Relaxed point defects in InZnPd (Pnma)

Each is one defect in a periodic cell, named by the atoms that it adds and removes. Nearby atoms may have rearranged, and its site needn't be the most stable one. Unless it was free, the lattice is the bulk crystal's, which may come from another functional.

One Zn vacancy (In16Pd16Zn15), relaxed in r2SCAN:
47
Lattice="-5.7857 -8.3749 0 5.7857 -8.3749 0 5.7857 0 8.4171" pbc="T T T"
Zn 0.749 -11.527 0.133
Zn 0.749 -3.129 0.133
Zn 0.769 -7.328 0.165
In 2.353 -13.695 1.199
In 2.476 -9.422 1.246
In -3.433 -9.336 1.199
In 2.476 -5.234 1.246
Pd -1.479 -11.496 1.425
Pd 4.307 -11.535 1.425
Pd -1.505 -7.328 1.392
Pd 4.309 -7.328 1.453
Pd 1.449 -11.531 2.765
Pd 1.403 -7.328 2.795
Pd 1.449 -3.125 2.765
Pd 1.442 -15.703 2.862
In -0.446 -9.42 2.914
In 5.356 -9.41 2.926
In -0.446 -5.236 2.914
In 5.356 -5.246 2.926
Zn 3.676 -11.517 4.055
Zn -2.059 -7.328 4.054
Zn 3.657 -7.328 4.068
Zn 3.676 -3.139 4.055
Zn 2.116 -9.419 4.313
Zn 2.116 -5.237 4.313
Zn 2.167 -13.63 4.366
Zn 7.953 -9.401 4.366
In 0.451 -11.562 5.432
In 6.237 -11.469 5.432
In 6.198 -7.328 5.504
Pd 4.417 -13.622 5.634
Pd 4.337 -9.424 5.629
In 0.496 -7.328 5.602
Pd 4.337 -5.232 5.629
Pd 4.417 -1.034 5.634
Pd 1.538 -9.534 6.915
Pd 1.538 -5.122 6.915
Pd 7.249 -9.415 7
Pd 7.249 -5.241 7
In 3.397 -11.588 7.179
In 3.22 -7.328 7.17
In 9.137 -7.328 7.163
In 3.397 -3.068 7.179
Zn 5.211 -13.818 8.294
Zn 4.986 -9.418 8.251
Zn 4.986 -5.238 8.251
Zn 5.211 -0.838 8.294
